Relaxed structures from a DFT study of Ge on In's site at the coherent twin boundary on (111) in InP (F-43m); a rotation twin

They can include metastable forms, forms that only their symmetry keeps from distorting, and reference structures, such as a clean host or a free molecule. Many lattices were held, and may come from another functional. Learned potentials proposed many of the starting structures, and made any amorphous part.

A periodic cell with the fault and a point defect at one site (1 Ge, 119 In and 120 P atoms, charge +1), relaxed in r2SCAN:
240
Lattice="12.6145 -7.283 0 0 14.566 0 0 0 34.3467" pbc="T T T"
In 10.552 -3.652 0.012
In 6.323 -3.649 -0.002
In 4.172 -0.028 0.012
In 2.06 3.631 0.012
In 6.29 3.634 -0.002
In 10.501 3.685 0.012
In -0.001 7.304 -0.002
In 8.44 7.256 0.012
In 2.111 10.967 0.012
P 12.613 -7.283 2.377
P 6.303 -3.639 2.567
P 10.502 -3.64 2.571
P 4.208 0.007 2.571
P 8.408 0.001 2.562
P 12.613 -0.002 2.567
P 2.109 3.643 2.571
P 6.308 3.643 2.567
P 10.513 3.634 2.571
P 4.203 7.283 2.562
P 8.403 7.29 2.571
P 2.098 10.917 2.571
In 12.613 -4.85 3.381
In 8.4 -4.85 3.437
In 2.105 -1.216 3.38
In 6.312 -1.215 3.432
In 10.509 -1.206 3.432
In 4.211 2.433 3.437
In 8.403 2.424 3.432
In 12.613 2.419 3.437
In 2.102 6.076 3.432
In 6.3 6.068 3.432
In 10.506 6.067 3.381
In 4.208 9.707 3.432
P 8.406 -4.854 6.001
P 12.613 -4.881 5.954
P 6.303 -1.21 5.998
P 10.509 -1.219 5.998
P 4.206 2.429 6.001
P 8.414 2.428 5.998
P 12.613 2.424 6.001
P 2.103 6.064 5.998
P 6.309 6.073 5.998
P 10.532 6.081 5.954
P 4.198 9.71 5.998
P 2.08 13.364 5.954
In 4.188 -2.42 6.841
In -0.001 4.837 6.841
In 8.424 4.864 6.841
In 10.51 -6.069 6.857
In 8.403 -2.427 6.868
In 2.102 1.214 6.856
In 6.309 1.217 6.868
In 10.512 1.208 6.868
In 4.209 4.856 6.868
In 2.099 8.491 6.868
In 6.303 8.5 6.868
In -0.001 12.137 6.856
P 8.407 -2.429 9.442
P 2.101 1.211 9.432
P 6.308 1.214 9.442
P 10.513 1.21 9.442
P 0 4.845 9.422
P 4.207 4.854 9.442
P 8.416 4.858 9.422
P 2.101 8.493 9.442
P 6.306 8.497 9.442
P 10.513 8.494 9.432
P 0 12.138 9.432
P 4.197 12.141 9.422
In 6.301 -1.216 10.296
In 10.515 -1.22 10.295
In 0 2.424 10.298
In 4.203 2.425 10.299
In 8.412 2.431 10.296
In 2.099 6.063 10.296
In 6.312 6.067 10.295
In 10.513 6.068 10.299
In 0 9.711 10.299
In 4.202 9.714 10.296
In 8.411 9.708 10.299
In 2.1 13.351 10.298
P 8.412 -4.858 12.871
P 2.104 -1.216 12.87
P 6.307 -1.217 12.868
P 10.515 -1.217 12.868
P 0.001 2.426 12.87
P 4.204 2.425 12.87
P 8.411 2.428 12.868
P 2.102 6.066 12.868
P 6.31 6.066 12.868
P 10.513 6.067 12.87
P 0.001 9.71 12.871
P 4.206 9.711 12.868
In 10.514 -3.643 13.732
In 0.001 -0.002 13.729
In 4.206 -0.002 13.732
In 8.411 -0.002 13.726
In 2.103 3.64 13.732
In 6.307 3.639 13.729
In 10.513 3.64 13.732
In 0.001 7.282 13.729
In 4.206 7.281 13.726
In 8.411 7.281 13.732
In 2.104 10.923 13.732
In 6.309 10.922 13.729
P 6.31 -3.644 16.305
P 10.514 -3.643 16.307
P 0.001 -0.001 16.304
P 4.206 -0.002 16.307
P 8.411 -0.001 16.302
P 2.104 3.64 16.307
P 6.308 3.64 16.305
P 10.513 3.64 16.307
P 0.001 7.282 16.305
P 4.206 7.282 16.302
P 8.411 7.281 16.307
P 2.104 10.923 16.307
In 10.514 -6.071 17.164
In 4.207 -2.43 17.164
In 8.411 -2.428 17.164
In 2.103 1.212 17.164
In 6.309 1.212 17.164
In 10.512 1.212 17.164
In 0.001 4.855 17.164
In 4.206 4.855 17.164
In 8.41 4.853 17.164
In 2.104 8.495 17.164
In 6.308 8.495 17.164
In 0.001 12.138 17.164
P 10.515 -6.07 19.742
P 4.208 -2.429 19.742
P 8.412 -2.427 19.742
P 2.103 1.213 19.742
P 6.31 1.213 19.742
P 10.513 1.213 19.742
P 0.002 4.856 19.741
P 4.206 4.856 19.742
P 8.411 4.854 19.741
P 2.105 8.496 19.742
P 6.309 8.495 19.742
P 0.002 12.139 19.742
In 8.412 -4.856 20.595
In 2.106 -1.215 20.597
In 6.309 -1.215 20.6
In 10.515 -1.214 20.6
In 0.002 2.428 20.597
In 4.206 2.427 20.595
In 8.411 2.428 20.6
In 2.103 6.069 20.6
In 6.31 6.068 20.6
In 10.513 6.068 20.597
In 0.002 9.71 20.595
In 4.207 9.711 20.6
P 8.413 -4.856 23.174
P 2.106 -1.214 23.177
P 6.309 -1.216 23.18
P 10.517 -1.212 23.18
P 0.002 2.43 23.177
P 4.205 2.427 23.174
P 8.409 2.43 23.18
P 2.102 6.071 23.18
P 6.31 6.067 23.18
P 10.512 6.069 23.177
P 0.002 9.713 23.174
P 4.209 9.713 23.18
In 6.314 -3.644 24.041
In 10.513 -3.641 24.035
In 0.001 0 24.028
In 4.207 0.001 24.035
In 8.412 0 24.031
In 2.105 3.642 24.035
In 6.303 3.638 24.04
In 10.514 3.641 24.035
In 0.002 7.29 24.041
In 4.207 7.283 24.031
In 8.411 7.284 24.035
In 2.104 10.924 24.035
P 6.323 -3.649 26.632
P 10.513 -3.636 26.625
P 0 0.001 26.617
P 4.209 0 26.625
P 8.41 0.002 26.618
P 2.103 3.647 26.625
P 6.293 3.634 26.632
P 10.51 3.641 26.625
P 0.001 7.302 26.632
P 4.205 7.284 26.618
P 8.407 7.283 26.625
P 2.106 10.924 26.625
In 8.426 -4.863 27.496
In 2.104 -1.212 27.461
In 6.313 -1.217 27.47
In 10.514 -1.205 27.47
In 0.001 2.43 27.461
In 4.19 2.421 27.495
In 8.403 2.427 27.47
In 2.101 6.078 27.469
In 6.303 6.066 27.47
In 10.512 6.07 27.461
In 0.001 9.73 27.496
In 4.212 9.71 27.47
P 2.111 -1.217 30.047
P 0 2.441 30.047
P 10.502 6.066 30.047
P 8.439 -4.87 30.09
P 6.317 -1.218 30.051
P 10.512 -1.2 30.05
P 4.175 2.413 30.09
P 8.398 2.424 30.051
P 2.101 6.083 30.05
P 6.296 6.065 30.051
P 0 9.747 30.09
P 4.215 9.707 30.05
In 10.554 -6.092 30.918
In 4.217 -2.433 30.895
In 8.421 -2.428 30.908
In 2.06 1.192 30.918
In 6.299 1.207 30.908
In 10.509 1.228 30.908
In 8.396 4.85 30.895
In -0.001 4.872 30.895
In 4.193 4.855 30.908
In 2.106 8.51 30.908
In 6.315 8.49 30.908
In 0 12.189 30.918
P 10.665 -6.156 33.547
P 4.218 -2.434 33.472
P 8.438 -2.449 33.486
P 12.613 -2.41 33.472
P 1.948 1.127 33.546
P 6.27 1.201 33.486
P 10.516 1.253 33.486
P 4.173 4.834 33.486
P 8.394 4.849 33.473
P 2.096 8.536 33.486
P 6.342 8.484 33.486
P -0.001 12.316 33.546
Ge 0 0.001 34.342
In 8.409 0.002 34.339
In 4.204 7.285 34.339
